Relaxed point defects in CuZn2InS4 (I-42m)

Each is one defect in a periodic cell, named by the atoms that it adds and removes. Nearby atoms may have rearranged, and its site needn't be the most stable one. Unless it was free, the lattice is the bulk crystal's, which may come from another functional.

S in place of one Cu atom (Cu5In6S25Zn12, charge +1), loosely relaxed in r2SCAN:
48
Lattice="2.7268 -8.1803 -5.4789 2.7268 8.1803 -5.4789 8.1803 -2.7268 5.4789" pbc="T T T"
S 5.165 0.237 -10.299
Zn 5.605 -2.885 -8.063
Zn 8.341 -0.179 -8.112
Zn 5.336 2.868 -8.103
S 4 -4.071 -6.876
S 6.935 -1.476 -6.811
S 4.012 1.472 -6.83
In 5.443 -5.543 -5.521
Cu 2.734 -2.742 -5.49
In 5.484 0.018 -5.468
Cu 8.155 2.686 -5.53
Cu 2.73 2.799 -5.473
Cu 8.175 -2.804 -5.396
S 6.836 -4.1 -4.073
S 4.045 -1.456 -4.139
S 9.471 -1.456 -4.068
S 6.911 1.451 -4.068
S 4.062 4.041 -4.095
S 3.963 -6.964 -3.764
S 12.365 -4.001 -3.736
Zn 5.439 -2.728 -2.761
Zn 2.733 -0.025 -2.832
Zn 8.175 -5.473 -2.733
Zn 8.186 0.005 -2.743
Zn 5.474 2.733 -2.749
Zn 10.767 -2.614 -2.56
S 1.324 -1.349 -1.622
S 6.747 -1.289 -1.451
S 4.162 1.265 -1.461
S 9.67 1.317 -1.456
S 6.75 -6.777 -1.41
S 4.175 -4.151 -1.404
S 9.577 -4.188 -1.378
S 6.755 4.219 -1.436
In 8.22 -8.278 -0.07
In 2.678 -2.663 -0.109
In 8.236 2.782 -0.123
In 8.15 -2.707 0.011
Cu 5.527 0.063 -0.035
S 9.622 -6.806 1.315
S 6.714 -4.204 1.324
S 4.159 -1.255 1.275
S 9.643 -1.265 1.348
S 6.803 1.41 1.33
Zn 8.201 -5.469 2.602
Zn 5.412 -2.742 2.566
Zn 8.192 0.034 2.617
S 6.778 -1.343 3.749

S in place of one Zn atom (Cu6In6S25Zn11, charge +2), loosely relaxed in r2SCAN:
48
Lattice="2.7268 -8.1803 -5.4789 2.7268 8.1803 -5.4789 8.1803 -2.7268 5.4789" pbc="T T T"
S 5.558 2.441 -8.396
Zn 5.449 -2.714 -8.24
Zn 8.274 -0.115 -8.103
S 3.985 -3.983 -6.919
S 6.869 -1.457 -6.874
S 3.919 1.37 -6.799
In 5.523 -5.332 -5.579
Cu 8.182 -2.733 -5.465
Cu 2.728 2.701 -5.456
In 5.45 5.441 -5.461
In 5.478 -0.025 -5.419
Cu 8.178 2.772 -5.423
S 4 -6.94 -4.117
S 6.894 -4.007 -4.059
S 12.341 -4.004 -4.07
S 4.004 -1.459 -4.06
S 9.464 -1.432 -4.077
S 4.009 4.013 -4.054
S 6.902 1.441 -4.045
Zn 8.173 -5.483 -2.755
Zn 10.867 -2.756 -2.773
Zn 5.471 -2.701 -2.735
Zn 2.738 -0.002 -2.74
Zn 8.199 0.004 -2.728
Zn 5.462 2.73 -2.732
Zn 10.893 2.756 -2.694
S 9.623 -9.605 -1.421
S 6.716 -6.73 -1.414
S 9.581 -4.165 -1.433
S 1.307 -1.274 -1.389
S 6.738 -1.261 -1.406
S 4.16 1.283 -1.398
S 9.632 1.289 -1.403
S 6.74 4.179 -1.414
S 4.285 -4.12 -1.309
In 8.16 -8.182 -0.022
Cu 10.847 -5.436 -0.034
In 8.159 -2.717 -0.018
Cu 5.464 0.021 0.005
In 8.171 2.73 -0.017
Cu 10.876 5.446 -0.025
S 9.562 -6.625 1.305
S 6.758 -4.151 1.428
S 4.175 -1.277 1.4
S 9.625 -1.304 1.403
S 6.747 1.292 1.401
Zn 5.452 -2.722 2.737
Zn 8.18 0.006 2.711

S in place of one Zn atom (Cu6In6S25Zn11, charge +1, atomic moments summing to 0.8 μB), loosely relaxed in r2SCAN:
48
Lattice="2.7268 -8.1803 -5.4789 2.7268 8.1803 -5.4789 8.1803 -2.7268 5.4789" pbc="T T T"
Zn 5.445 -2.723 -8.256
Zn 8.255 -0.094 -8.152
S 5.813 2.213 -7.921
S 3.99 -3.989 -6.926
S 6.863 -1.462 -6.897
S 3.862 1.328 -6.858
In 5.442 -5.379 -5.516
Cu 8.164 -2.736 -5.492
In 5.46 -0.015 -5.469
S 4.04 -7.006 -4.084
S 6.884 -4.01 -4.077
S 12.323 -4.019 -4.094
S 4.005 -1.434 -4.071
S 9.445 -1.427 -4.109
S 6.883 1.461 -4.091
S 4.011 4.016 -4.093
Zn 8.128 -5.494 -2.75
Zn 10.809 -2.795 -2.82
Zn 5.495 -2.651 -2.764
Zn 8.198 0.032 -2.77
Zn 2.728 0.006 -2.739
Zn 5.451 2.736 -2.748
S 9.612 -9.585 -1.405
S 6.704 -6.744 -1.399
S 9.55 -4.184 -1.431
S 1.298 -1.269 -1.396
S 6.766 -1.229 -1.424
S 4.141 1.309 -1.4
S 9.625 1.305 -1.431
S 6.735 4.175 -1.428
S 4.341 -4.025 -1.308
In 8.195 -8.13 0.024
Cu 10.841 -5.452 -0.028
In 2.735 -2.711 -0.001
In 8.151 -2.702 -0.01
Cu 5.453 0.026 -0.021
Cu 10.881 -0.001 -0.016
In 8.156 2.717 -0.035
Cu 10.873 5.452 -0.028
Cu 5.49 -5.396 0.051
S 9.59 -6.637 1.362
S 6.765 -4.127 1.445
S 4.191 -1.284 1.399
S 9.623 -1.288 1.398
S 6.733 1.295 1.401
Zn 8.199 -5.434 2.741
Zn 5.458 -2.709 2.749
Zn 8.168 0 2.715

S in place of one In atom (Cu6In5S25Zn12, charge +1), loosely relaxed in r2SCAN:
48
Lattice="2.7268 -8.1803 -5.4789 2.7268 8.1803 -5.4789 8.1803 -2.7268 5.4789" pbc="T T T"
Zn 5.469 -2.704 -8.171
Zn 8.189 0.016 -8.181
Zn 5.472 2.699 -8.182
S 4.027 -4.028 -6.878
S 6.967 -1.47 -6.818
S 3.993 1.477 -6.796
In 5.451 -5.481 -5.469
Cu 8.215 -2.781 -5.504
Cu 8.133 2.693 -5.457
Cu 2.762 -2.724 -5.431
S 5.449 -0.017 -5.424
S 6.826 1.387 -4.167
S 6.91 -4.042 -4.069
S 12.367 -4.015 -4.055
S 9.516 -1.464 -4.069
S 4.047 -1.396 -4.136
S 3.988 4.05 -4.089
S 4.014 -6.915 -4.049
Zn 5.488 -2.732 -2.767
Zn 8.172 -0.059 -2.784
Zn 2.713 0.042 -2.77
Zn 5.39 2.733 -2.771
Zn 8.204 -5.463 -2.729
Zn 10.951 -2.734 -2.699
S 9.57 1.293 -1.466
S 6.75 4.118 -1.454
S 9.632 -9.63 -1.415
S 6.767 -6.741 -1.388
S 9.629 -4.17 -1.393
S 4.169 -4.139 -1.424
S 1.297 -1.28 -1.447
S 6.721 -1.282 -1.426
S 4.163 1.274 -1.427
In 8.215 -8.19 0.001
In 2.726 -2.698 -0.009
In 8.149 -2.742 -0.019
Cu 0.014 -0.014 -0.002
Cu 5.44 -0.004 0.008
Cu 10.859 0.042 -0.044
In 8.185 2.724 0.019
S 9.647 -6.749 1.438
S 6.713 -4.19 1.401
S 4.156 -1.278 1.427
S 9.587 -1.288 1.38
S 6.74 1.282 1.408
Zn 8.18 -5.451 2.731
Zn 5.458 -2.718 2.736
Zn 8.182 0.004 2.736

Cu in place of one S atom (Cu7In6S23Zn12, charge +1), relaxed in r2SCAN:
48
Lattice="2.7268 -8.1803 -5.4789 2.7268 8.1803 -5.4789 8.1803 -2.7268 5.4789" pbc="T T T"
Zn 5.502 -2.809 -8.133
S 6.913 -1.39 -6.898
S 4.083 1.468 -6.944
S 4.059 -4.076 -6.817
Cu 2.76 -2.702 -5.525
In 5.48 0.04 -5.45
In 10.896 -0.007 -5.487
Cu 2.762 2.749 -5.506
Cu 8.173 2.726 -5.471
Cu 8.134 -2.774 -5.439
In 5.159 -5.744 -5.181
S 6.798 -4.084 -4.109
S 4.029 -1.414 -4.096
S 9.446 -1.43 -4.079
S 4.039 4.02 -4.067
S 12.474 -3.928 -4.013
S 6.885 1.485 -4.032
Cu 3.523 -7.38 -3.909
Zn 8.198 -5.398 -2.789
Zn 5.5 -2.686 -2.778
Zn 2.803 0.058 -2.755
Zn 5.605 -8.23 -2.661
Zn 2.703 -5.279 -2.695
Zn 10.891 -2.684 -2.737
Zn 8.177 0.034 -2.727
Zn 5.417 2.735 -2.655
S 9.611 -9.562 -1.488
S 1.354 -1.315 -1.477
S 6.768 -6.701 -1.415
S 4.209 -4.128 -1.416
S 9.639 -4.147 -1.438
S 6.748 -1.258 -1.415
S 9.655 1.317 -1.428
S 6.762 4.201 -1.397
S 4.093 1.335 -1.323
Cu 10.658 5.193 -0.357
In 2.743 -2.727 0.013
In 8.21 -2.694 -0.03
Cu 5.488 0.069 -0.019
In 8.245 2.785 -0.018
S 9.634 -6.717 1.348
S 6.759 -4.141 1.373
S 9.665 -1.27 1.375
S 4.201 -1.248 1.366
S 6.809 1.349 1.386
Zn 8.181 -5.444 2.687
Zn 5.448 -2.734 2.698
Zn 8.266 0.069 2.699

Cu in place of one S atom (Cu7In6S23Zn12, charge +3), loosely relaxed in r2SCAN:
48
Lattice="2.7268 -8.1803 -5.4789 2.7268 8.1803 -5.4789 8.1803 -2.7268 5.4789" pbc="T T T"
Zn 5.398 -2.823 -8.363
Cu 5.3 -0.162 -7.957
Zn 8.552 -0.309 -7.908
Zn 5.144 3.104 -7.897
S 3.987 -3.973 -6.911
S 6.849 -1.452 -6.923
S 4.011 1.391 -6.924
In 5.822 -5.098 -5.831
Cu 2.756 -2.668 -5.497
Cu 8.193 -2.883 -5.398
In 5.483 0.027 -5.273
S 12.304 -4.001 -4.135
S 9.428 -1.423 -4.133
S 6.984 1.479 -4.07
S 4.051 3.994 -4.112
S 6.859 -4.021 -3.972
S 3.992 -1.434 -4.046
Zn 10.74 -2.749 -2.802
Zn 5.524 2.733 -2.793
Zn 8.232 -5.485 -2.734
Zn 5.413 -2.67 -2.694
Zn 2.718 0.048 -2.748
Zn 8.209 -0.007 -2.73
S 9.668 1.306 -1.468
S 6.74 4.208 -1.456
S 9.641 -9.542 -1.438
S 6.76 -6.723 -1.397
S 4.182 -4.156 -1.375
S 9.612 -4.171 -1.405
S 1.341 -1.269 -1.415
S 6.756 -1.266 -1.423
S 4.239 1.275 -1.44
Cu 10.611 5.178 -0.323
In 8.13 2.669 -0.122
In 8.217 -8.163 0.033
Cu 5.495 -5.429 -0.004
In 2.751 -2.677 0.035
In 8.181 -2.706 -0.014
Cu 5.535 0.038 -0.008
Cu 10.859 0.065 0.014
S 9.642 -6.673 1.372
S 6.75 -4.136 1.392
S 4.238 -1.252 1.367
S 9.651 -1.28 1.377
S 6.779 1.31 1.401
Zn 8.191 -5.377 2.705
Zn 5.514 -2.699 2.718
Zn 8.229 -0.002 2.673

Cu in place of one S atom (Cu7In6S23Zn12, charge -1), loosely relaxed in r2SCAN:
48
Lattice="2.7268 -8.1803 -5.4789 2.7268 8.1803 -5.4789 8.1803 -2.7268 5.4789" pbc="T T T"
Zn 5.573 -2.652 -8.141
Zn 7.878 0.343 -7.945
Zn 5.773 2.417 -7.948
S 4.046 -3.925 -6.982
S 6.97 -1.472 -6.708
S 3.981 1.47 -6.707
In 4.973 -5.887 -5.52
In 5.447 -0.04 -5.406
In 10.942 -0.027 -5.44
Cu 2.696 2.819 -5.4
Cu 8.134 -2.905 -5.348
Cu 3.477 -7.423 -4.095
S 6.709 -4.216 -4.144
S 4.006 -1.506 -4.068
S 6.915 1.453 -4.056
S 4.056 4.1 -4.062
S 12.646 -3.691 -4.021
S 9.482 -1.485 -4.037
Zn 8.177 -5.414 -2.831
Zn 5.501 -2.802 -2.779
Zn 2.822 0.043 -2.794
Zn 8.182 0.003 -2.725
Zn 5.473 2.757 -2.716
Zn 10.96 -2.654 -2.644
S 9.543 -9.5 -1.606
S 1.348 -1.363 -1.577
S 4.193 1.319 -1.47
S 9.641 -4.18 -1.43
S 6.734 -1.299 -1.419
S 9.645 1.312 -1.425
S 6.77 4.25 -1.444
S 6.842 -6.692 -1.346
S 4.209 -4.12 -1.317
Cu 10.888 -5.541 0.004
In 8.198 -2.729 -0.026
In 2.762 -2.627 0.014
Cu 5.462 0.068 -0.01
In 8.361 2.946 -0.036
Cu 5.51 -5.438 0.051
S 6.837 1.434 1.279
S 6.777 -4.134 1.439
S 9.613 -1.279 1.404
S 4.031 -1.059 1.43
S 9.771 -6.936 1.468
Zn 8.257 -5.58 2.628
Zn 5.342 -2.605 2.601
Zn 8.228 0.158 2.639
Cu 7.957 -2.906 4.918

Cu in place of one S atom (Cu7In6S23Zn12, charge -3), loosely relaxed in r2SCAN:
48
Lattice="2.7268 -8.1803 -5.4789 2.7268 8.1803 -5.4789 8.1803 -2.7268 5.4789" pbc="T T T"
S 4.899 -0.678 -9.434
Zn 5.565 -2.568 -8.203
Zn 7.948 0.375 -7.774
Zn 5.895 2.461 -7.808
S 4.031 -3.939 -7.065
S 6.989 -1.501 -6.656
S 3.978 1.489 -6.732
In 4.989 -5.848 -5.585
In 5.429 -0.038 -5.468
Cu 8.197 -2.965 -5.362
In 11.021 -0.075 -5.384
Cu 8.206 2.771 -5.365
S 6.743 -4.237 -4.136
S 4.005 -1.526 -4.124
S 6.878 1.415 -4.083
S 3.954 4.076 -4.118
Cu 3.717 -7.253 -3.96
S 9.522 -1.537 -4.04
Zn 2.783 0.014 -2.873
Zn 8.17 -5.524 -2.827
Zn 5.496 -2.825 -2.825
Zn 11.127 -2.741 -2.784
Zn 10.913 2.56 -2.817
Zn 5.42 2.766 -2.792
Zn 8.216 -0.01 -2.741
S 9.541 -9.563 -1.581
S 1.342 -1.37 -1.64
S 9.662 -4.176 -1.498
S 6.717 -1.333 -1.477
S 4.143 1.293 -1.549
S 9.528 1.344 -1.461
S 6.69 4.187 -1.55
S 6.893 -6.674 -1.186
S 4.233 -4.012 -1.226
Cu 10.866 -5.573 -0.052
In 8.193 -2.761 -0.083
Cu 5.289 -0.103 -0.126
In 2.655 -2.591 0.05
Cu 10.774 0.104 -0.025
In 8.219 3.022 0.367
S 6.532 1.131 1.323
S 9.572 -1.285 1.352
S 9.797 -6.914 1.495
S 6.783 -4.091 1.451
S 3.914 -1.068 1.477
Zn 5.272 -2.623 2.646
Zn 8.123 0.133 2.6
Cu 8.362 -2.567 4.944

Cu in place of one Zn atom (Cu7In6S24Zn11, charge -1), relaxed in r2SCAN:
48
Lattice="2.7268 -8.1803 -5.4789 2.7268 8.1803 -5.4789 8.1803 -2.7268 5.4789" pbc="T T T"
Zn 5.463 -2.723 -8.223
S 4.024 -4.017 -6.89
S 6.889 -1.435 -6.887
S 4.031 1.46 -6.909
Cu 2.743 -8.179 -5.467
Cu 8.179 -2.727 -5.475
In 5.419 0.025 -5.51
Cu 2.738 2.702 -5.485
In 5.417 -5.488 -5.446
S 6.887 -4.019 -4.078
S 12.338 -4.014 -4.068
S 4.025 -1.44 -4.065
S 9.476 -1.434 -4.076
S 6.891 1.436 -4.077
S 4.021 4.019 -4.079
S 3.984 -6.884 -4.05
Zn 5.426 -8.162 -2.771
Cu 2.727 -5.452 -2.741
Zn 8.176 -5.451 -2.744
Zn 5.43 -2.761 -2.712
Zn 10.927 -2.694 -2.709
Zn 2.731 -0.009 -2.739
Zn 8.181 0 -2.746
Zn 5.454 2.726 -2.748
S 9.618 -9.617 -1.406
S 6.742 -6.748 -1.419
S 4.151 -4.196 -1.43
S 9.617 -4.167 -1.415
S 1.29 -1.298 -1.411
S 6.745 -1.294 -1.416
S 4.165 1.292 -1.412
S 9.616 1.283 -1.406
S 6.743 4.163 -1.411
In 8.208 -8.142 0.024
Cu 10.894 -5.461 0.017
Cu 5.45 -5.44 -0.011
In 2.763 -2.757 -0.039
In 8.179 -2.734 -0.004
Cu 5.45 -0.01 0
In 8.187 2.727 -0.003
S 9.643 -6.754 1.43
S 6.746 -4.165 1.414
S 4.161 -1.293 1.411
S 9.614 -1.293 1.411
S 6.745 1.288 1.403
Zn 8.208 -5.48 2.716
Zn 5.458 -2.718 2.738
Zn 8.184 0.002 2.744

Cu in place of one In atom (Cu7In5S24Zn12, charge -2), relaxed in r2SCAN:
48
Lattice="2.7268 -8.1803 -5.4789 2.7268 8.1803 -5.4789 8.1803 -2.7268 5.4789" pbc="T T T"
Zn 5.53 -2.666 -8.147
Zn 8.107 -0.058 -8.138
Zn 5.39 2.658 -8.132
S 4.019 -4.018 -6.89
S 6.809 -1.357 -6.79
S 4.098 1.345 -6.791
In 5.454 -5.459 -5.476
Cu 8.144 -2.701 -5.516
Cu 5.456 -0.004 -5.477
In 10.89 -0.001 -5.453
Cu 2.766 2.69 -5.516
In 5.453 5.426 -5.482
Cu 2.735 8.169 -5.471
Cu 2.774 -2.694 -5.433
Cu 8.134 2.685 -5.45
S 4.109 -1.354 -4.167
S 6.808 1.349 -4.167
S 4.017 -6.889 -4.058
S 6.891 -4.016 -4.068
S 12.347 -4.025 -4.061
S 9.472 -1.457 -4.054
S 4.008 4.017 -4.06
Zn 5.384 -2.668 -2.81
Zn 2.812 -0.062 -2.818
Zn 8.112 0.051 -2.82
Zn 5.507 2.651 -2.825
Zn 8.183 -5.446 -2.742
Zn 10.973 -2.67 -2.666
Zn 8.173 5.446 -2.746
S 9.609 -9.619 -1.407
S 6.75 -6.747 -1.414
S 4.169 -4.163 -1.425
S 9.623 -4.177 -1.406
S 1.308 -1.288 -1.425
S 6.743 -1.301 -1.419
S 4.161 1.289 -1.413
S 9.614 1.274 -1.425
S 6.731 4.151 -1.424
In 8.188 -2.724 -0.014
Cu 5.449 -0.011 0
In 8.198 2.737 -0.017
S 9.634 -6.75 1.414
S 6.741 -4.17 1.398
S 4.148 -1.286 1.419
S 9.624 -1.294 1.412
S 6.754 1.288 1.402
Zn 8.187 -5.459 2.737
Zn 8.198 -0.003 2.742

Cu in place of one In atom (Cu7In5S24Zn12, charge -1, atomic moments summing to 0.9 μB), relaxed in r2SCAN:
48
Lattice="2.7268 -8.1803 -5.4789 2.7268 8.1803 -5.4789 8.1803 -2.7268 5.4789" pbc="T T T"
Zn 5.499 -2.67 -8.152
Zn 8.142 -0.022 -8.17
Zn 5.425 2.657 -8.154
S 4.018 -4.016 -6.885
S 6.816 -1.322 -6.812
S 4.101 1.319 -6.811
In 5.456 -5.457 -5.48
Cu 8.137 -2.675 -5.536
Cu 5.459 0.001 -5.477
Cu 2.782 2.667 -5.523
In 5.455 5.434 -5.486
Cu 2.732 8.171 -5.475
Cu 2.778 -2.688 -5.424
Cu 8.134 2.674 -5.445
S 4.021 -6.894 -4.07
S 6.885 -4.001 -4.076
S 12.345 -4.02 -4.066
S 9.485 -1.451 -4.066
S 4.084 -1.328 -4.15
S 6.832 1.33 -4.145
S 4.009 4.019 -4.056
Zn 8.18 -5.443 -2.75
Zn 5.388 -2.66 -2.8
Zn 2.777 -0.04 -2.779
Zn 8.134 0.018 -2.785
Zn 5.489 2.645 -2.809
Zn 10.946 -2.699 -2.683
S 9.616 -9.623 -1.415
S 6.757 -6.738 -1.409
S 4.17 -4.162 -1.424
S 9.617 -4.183 -1.404
S 1.296 -1.295 -1.418
S 6.738 -1.303 -1.41
S 4.162 1.285 -1.407
S 9.628 1.263 -1.414
S 6.72 4.155 -1.425
In 8.185 -8.175 0.01
In 8.176 -2.735 -0.011
Cu 5.448 -0.013 0.004
In 8.191 2.73 -0.007
S 9.646 -6.756 1.422
S 6.734 -4.182 1.405
S 4.149 -1.289 1.421
S 9.614 -1.295 1.408
S 6.747 1.288 1.401
Zn 8.194 -5.462 2.735
Zn 5.45 -2.73 2.731
Zn 8.191 0.004 2.74

Zn in place of one S atom (Cu6In6S23Zn13, charge +2), relaxed in r2SCAN:
48
Lattice="2.7268 -8.1803 -5.4789 2.7268 8.1803 -5.4789 8.1803 -2.7268 5.4789" pbc="T T T"
Zn 5.471 -2.8 -8.204
Zn 8.456 -0.214 -7.975
Zn 5.258 3.028 -8
S 4.012 -4.032 -6.864
S 6.873 -1.435 -6.897
S 4.049 1.422 -6.939
Cu 2.752 -2.685 -5.515
Cu 2.756 2.732 -5.514
Cu 8.181 2.726 -5.461
In 5.397 -5.514 -5.428
Cu 8.15 -2.763 -5.445
In 5.475 0.027 -5.435
In 10.908 0.001 -5.446
In 5.47 5.465 -5.44
S 6.851 -4.041 -4.069
S 4.018 -1.421 -4.088
S 9.441 -1.435 -4.085
S 4.031 4.006 -4.079
Zn 3.659 -7.223 -4.038
S 12.394 -3.997 -4.042
S 6.9 1.47 -4.049
Zn 8.21 -5.434 -2.762
Zn 5.468 -2.679 -2.764
Zn 10.866 -2.714 -2.767
Zn 2.772 0.053 -2.776
Zn 8.179 0.019 -2.733
Zn 5.458 2.745 -2.71
S 9.622 -9.565 -1.442
S 6.765 -6.713 -1.391
S 9.63 -4.152 -1.435
S 4.203 -4.131 -1.394
S 1.352 -1.294 -1.449
S 6.744 -1.269 -1.423
S 4.154 1.304 -1.384
S 9.646 1.301 -1.432
S 6.753 4.196 -1.409
Cu 10.64 5.173 -0.3
In 8.198 -2.698 -0.032
Cu 5.491 0.045 -0.023
In 8.19 2.726 -0.036
S 9.634 -6.684 1.364
S 6.754 -4.139 1.381
S 4.219 -1.254 1.376
S 9.652 -1.269 1.374
S 6.773 1.317 1.395
Zn 8.156 -5.422 2.711
Zn 5.472 -2.741 2.718
Zn 8.233 0.034 2.689

Zn in place of one S atom (Cu6In6S23Zn13, charge -2), loosely relaxed in r2SCAN:
48
Lattice="2.7268 -8.1803 -5.4789 2.7268 8.1803 -5.4789 8.1803 -2.7268 5.4789" pbc="T T T"
Zn 6.397 0.789 -9.115
Zn 5.494 -2.69 -8.16
Zn 8.141 -0.229 -7.998
S 3.929 -3.917 -7.007
S 4.019 1.474 -6.853
S 6.902 -1.67 -6.604
In 5.455 0.004 -5.509
Cu 2.723 2.741 -5.462
Cu 8.181 2.722 -5.456
In 4.681 -5.811 -5.405
In 10.924 -0.029 -5.42
Cu 8.159 -2.999 -5.244
S 6.676 -4.261 -4.086
S 12.527 -3.853 -4.118
S 4.019 -1.449 -4.092
S 6.879 1.445 -4.058
S 4.026 4.056 -4.052
S 9.466 -1.498 -4.024
Zn 8.067 -5.49 -2.76
Zn 3.076 -5.267 -2.819
Zn 5.485 -2.782 -2.787
Zn 2.821 0.045 -2.752
Zn 10.862 2.683 -2.777
Zn 10.964 -2.719 -2.685
Zn 8.176 0.007 -2.74
Zn 5.409 2.703 -2.68
Zn 8.177 5.421 -2.711
S 1.355 -1.376 -1.571
S 9.568 -4.171 -1.461
S 9.609 -9.595 -1.448
S 6.724 -1.275 -1.432
S 9.596 1.302 -1.385
S 4.074 1.374 -1.372
S 6.752 4.143 -1.375
S 6.72 -6.814 -1.343
S 4.208 -4.001 -1.246
Cu 0.253 0.1 -0.308
Cu 5.398 0.044 -0.068
Cu 10.861 -5.442 -0.017
In 8.178 -2.71 -0.033
In 2.723 -2.576 0.104
In 8.24 2.801 0.088
S 9.591 -6.713 1.413
S 6.744 -4.148 1.406
S 9.597 -1.286 1.408
S 6.701 1.32 1.351
S 4.257 -1.24 1.498
Zn 8.149 0.07 2.678

Zn in place of one S atom (Cu6In6S23Zn13, charge +1, atomic moments summing to 0.6 μB), loosely relaxed in r2SCAN:
48
Lattice="2.7268 -8.1803 -5.4789 2.7268 8.1803 -5.4789 8.1803 -2.7268 5.4789" pbc="T T T"
Zn 5.495 -2.743 -8.21
Zn 8.312 -0.159 -8.002
Zn 5.291 2.892 -7.996
S 4.016 -3.963 -6.938
S 6.899 -1.5 -6.811
S 3.982 1.418 -6.848
In 5.291 -5.567 -5.478
Cu 2.747 -2.702 -5.512
Cu 8.184 -2.809 -5.418
In 5.479 0.004 -5.448
In 10.912 0.005 -5.444
S 6.833 -4.076 -4.1
S 12.396 -3.972 -4.062
S 4.016 -1.435 -4.086
S 9.465 -1.441 -4.072
S 6.913 1.459 -4.073
S 4.041 4.037 -4.084
Zn 3.742 -7.202 -3.959
Zn 8.178 -5.429 -2.78
Zn 5.485 -2.715 -2.791
Zn 2.803 0.063 -2.772
Zn 10.886 -2.722 -2.743
Zn 8.182 0.014 -2.739
Zn 5.47 2.745 -2.734
S 1.358 -1.279 -1.453
S 9.624 -9.547 -1.448
S 6.766 -6.733 -1.395
S 9.617 -4.167 -1.433
S 4.193 -4.144 -1.402
S 6.738 -1.278 -1.43
S 4.191 1.325 -1.43
S 9.644 1.31 -1.431
S 6.769 4.199 -1.427
Cu 10.674 5.221 -0.291
Cu 5.467 -5.45 0.003
In 2.757 -2.701 0.022
In 8.2 -2.699 -0.034
Cu 5.478 0.044 -0.036
Cu 10.897 0.031 0.015
In 8.196 2.747 -0.034
S 9.665 -6.726 1.396
S 6.759 -4.137 1.39
S 9.628 -1.273 1.398
S 4.188 -1.221 1.392
S 6.76 1.326 1.375
Zn 8.185 -5.43 2.712
Zn 5.469 -2.707 2.714
Zn 8.224 0.072 2.693

Zn in place of one S atom (Cu6In6S23Zn13, charge -1, atomic moments summing to 0.6 μB), loosely relaxed in r2SCAN:
48
Lattice="2.7268 -8.1803 -5.4789 2.7268 8.1803 -5.4789 8.1803 -2.7268 5.4789" pbc="T T T"
Zn 5.514 -2.685 -8.144
Zn 8.174 -0.143 -8.084
Zn 5.341 2.715 -8.085
S 3.984 -3.915 -6.976
S 6.938 -1.577 -6.684
S 3.885 1.443 -6.693
In 5.057 -5.801 -5.586
In 5.48 -0.007 -5.47
In 10.9 0.004 -5.403
Cu 8.161 -2.917 -5.298
S 6.724 -4.216 -4.111
S 4.018 -1.467 -4.094
S 6.918 1.447 -4.058
S 12.456 -3.882 -4.034
S 9.462 -1.47 -4.017
S 4.046 4.078 -4.041
Zn 3.757 -7.17 -3.8
Zn 8.094 -5.476 -2.771
Zn 5.457 -2.812 -2.797
Zn 2.816 0.017 -2.772
Zn 10.912 -2.7 -2.652
Zn 8.159 -0.003 -2.701
Zn 5.481 2.746 -2.719
S 4.226 1.289 -1.484
S 9.594 -9.538 -1.441
S 6.748 -6.794 -1.365
S 4.138 -4.162 -1.374
S 9.572 -4.198 -1.438
S 1.356 -1.302 -1.447
S 6.722 -1.334 -1.432
S 9.612 1.321 -1.381
S 6.78 4.195 -1.387
Cu 5.459 -5.463 -0.008
Cu 10.877 -5.464 -0.011
In 2.781 -2.678 0.042
In 8.187 -2.731 -0.013
Cu 5.472 0.019 -0.045
In 8.231 2.805 0.049
Cu 10.832 0.082 0.133
S 9.613 -6.716 1.446
S 6.749 -4.168 1.413
S 4.236 -1.257 1.429
S 6.743 1.333 1.356
S 9.572 -1.299 1.457
Zn 8.181 -5.444 2.743
Zn 5.473 -2.72 2.73
Zn 8.176 0.105 2.72
Cu 8.048 -2.852 5.204

Zn in place of one S atom (Cu6In6S23Zn13, charge -3, atomic moments summing to 0.6 μB), loosely relaxed in r2SCAN:
48
Lattice="2.7268 -8.1803 -5.4789 2.7268 8.1803 -5.4789 8.1803 -2.7268 5.4789" pbc="T T T"
S 4.853 -0.624 -9.336
Zn 5.516 -2.588 -8.197
Zn 8.297 -0.022 -7.981
Zn 5.451 2.837 -8.018
S 4.021 -3.964 -7.03
S 7.02 -1.58 -6.677
S 3.894 1.548 -6.7
In 4.938 -5.929 -5.554
In 5.498 0.026 -5.614
Cu 8.17 -3.054 -5.362
In 10.99 -0.048 -5.382
S 4.047 -1.45 -4.191
S 6.677 -4.284 -4.139
S 9.5 -1.555 -4.093
S 6.869 1.438 -4.121
S 3.96 4.089 -4.091
Zn 3.771 -7.159 -3.57
Zn 5.451 -2.811 -2.861
Zn 2.798 0.008 -2.877
Zn 8.123 -5.532 -2.824
Zn 8.204 -0.014 -2.829
Zn 10.856 2.687 -2.775
Zn 5.427 2.754 -2.766
Zn 11.074 -2.661 -2.75
Zn 8.12 5.413 -2.74
S 1.349 -1.319 -1.555
S 9.577 -9.591 -1.481
S 9.633 -4.154 -1.539
S 6.732 -1.336 -1.533
S 4.143 1.281 -1.53
S 9.543 1.293 -1.53
S 6.748 4.095 -1.471
S 4.17 -4.029 -1.294
S 6.848 -6.733 -1.236
Cu 0.287 0.251 -0.331
Cu 5.367 -0.084 -0.164
Cu 10.901 -5.467 -0.103
In 8.199 -2.726 -0.103
Cu 5.448 -5.417 0.024
Cu 10.719 0.145 0.044
In 2.687 -2.618 0.064
In 8.36 2.878 0.383
S 9.672 -6.695 1.424
S 6.772 -4.116 1.378
S 4.169 -1.265 1.441
S 9.539 -1.284 1.392
S 6.536 1.145 1.35
Zn 8.084 0.116 2.661
